Relaxed structures from a DFT study of the aqueous oxidation of the Si-Si bond of SiH2-SiH2 in the ring SiH2(SiH2)3 (a cluster model of amorphous silicon) by peracetic acid; 3 further explicit waters

They can include metastable forms and fragments. Learned potentials proposed many of the starting structures.

The reactants' complex (2 C, 18 H, 6 O and 4 Si atoms, singlet), relaxed in B3LYP-D4 in a continuum of water:
30
pbc="F F F"
Si -0.56 3.456 1.124
Si -1.013 2.851 -1.123
Si -1.726 0.705 -0.407
Si -1.415 1.366 1.847
O 1.865 -1.478 1.029
O 0.604 -1.896 1.555
C -0.064 -2.737 0.739
C -1.375 -3.129 1.349
O 0.352 -3.104 -0.342
O 2.293 -2.124 -2.11
O 1.396 0.968 0.244
O 2.049 0.581 -2.336
H -1.337 4.635 1.604
H 0.872 3.704 1.441
H -2.121 3.653 -1.716
H 0.132 2.898 -2.07
H -0.914 -0.442 -0.883
H -3.15 0.418 -0.745
H -0.523 0.537 2.696
H -2.712 1.515 2.57
H 2.108 -0.408 -2.328
H -2.175 -2.677 0.741
H -1.477 -4.223 1.291
H -1.465 -2.789 2.387
H 2.068 -2.632 -2.904
H 1.663 -2.436 -1.423
H 2.013 1.601 0.64
H 1.672 -0.517 0.759
H 1.294 0.789 -2.908
H 1.646 0.916 -0.719

The products' complex (2 C, 18 H, 6 O and 4 Si atoms, singlet), relaxed in B3LYP-D4 in a continuum of water:
30
pbc="F F F"
Si -1.892 -2.165 -0.4
Si -1.174 -0.716 -2.104
Si -2.145 1.414 -1.86
Si -1.759 -1.127 1.702
O -0.227 -0.494 1.873
O 2.41 0.522 -0.29
C 2.538 -0.7 -0.228
C 3.552 -1.459 -1.031
O 1.783 -1.467 0.533
O 0.204 1.827 3.055
O -1.836 2.087 -0.38
O 0.69 2.481 0.461
H -1.096 -3.424 -0.404
H -3.319 -2.528 -0.634
H 0.309 -0.611 -2.078
H -1.561 -1.275 -3.432
H -1.678 2.306 -2.961
H -3.623 1.303 -1.956
H -2.762 -0.036 1.811
H -2.029 -2.099 2.798
H 1.113 3.289 0.132
H 4.284 -0.774 -1.474
H 4.052 -2.212 -0.406
H 3.021 -1.995 -1.836
H -0.606 2.246 3.386
H 0.384 2.256 2.184
H -0.893 2.229 -0.103
H -0.096 0.351 2.398
H 1.293 1.737 0.211
H 1.062 -0.966 1.034

An intermediate (2 C, 18 H, 6 O and 4 Si atoms, singlet), relaxed in B3LYP-D4 in a continuum of water:
30
pbc="F F F"
Si -1.522 3.736 1.431
Si -3.177 2.382 0.438
Si -1.588 0.446 0.526
Si 0.009 2.226 0.484
O -0.055 -0.746 0.566
O -0.437 -2.15 0.579
C -0.231 -2.775 -0.583
C -0.662 -4.211 -0.513
O 0.249 -2.248 -1.574
O 1.456 0.061 -2.336
O 2.493 -0.771 1.281
O 3.408 0.282 -0.775
H -1.499 3.619 2.918
H -1.354 5.177 1.087
H -4.502 2.422 1.142
H -3.448 2.979 -0.913
H -2.134 -0.359 -0.605
H -2.055 -0.007 1.869
H 1.379 2.054 1.047
H 0.191 2.608 -0.953
H 3.073 -0.166 0.135
H -1.452 -4.37 -1.264
H 0.196 -4.845 -0.784
H -1.034 -4.484 0.481
H 0.878 0.838 -2.278
H 0.928 -0.7 -1.984
H 2.628 -0.22 2.068
H 1.509 -0.743 1.092
H 2.606 0.211 -1.455
H 4.147 -0.246 -1.126

A reactant or product on its own (8 H, 1 O and 4 Si atoms, singlet), relaxed in B3LYP-D4 in a continuum of water:
13
pbc="F F F"
O -1.268 -0.464 -1.079
Si -0.895 1.158 -1.174
Si 0.789 1.466 0.459
Si 1.056 -0.789 1.116
Si -0.685 -1.738 -0.175
H -0.437 1.455 -2.555
H -2.132 1.936 -0.91
H 2.032 2.052 -0.106
H 0.318 2.316 1.585
H 0.86 -0.991 2.575
H 2.387 -1.324 0.725
H -0.228 -2.799 -1.107
H -1.799 -2.279 0.645
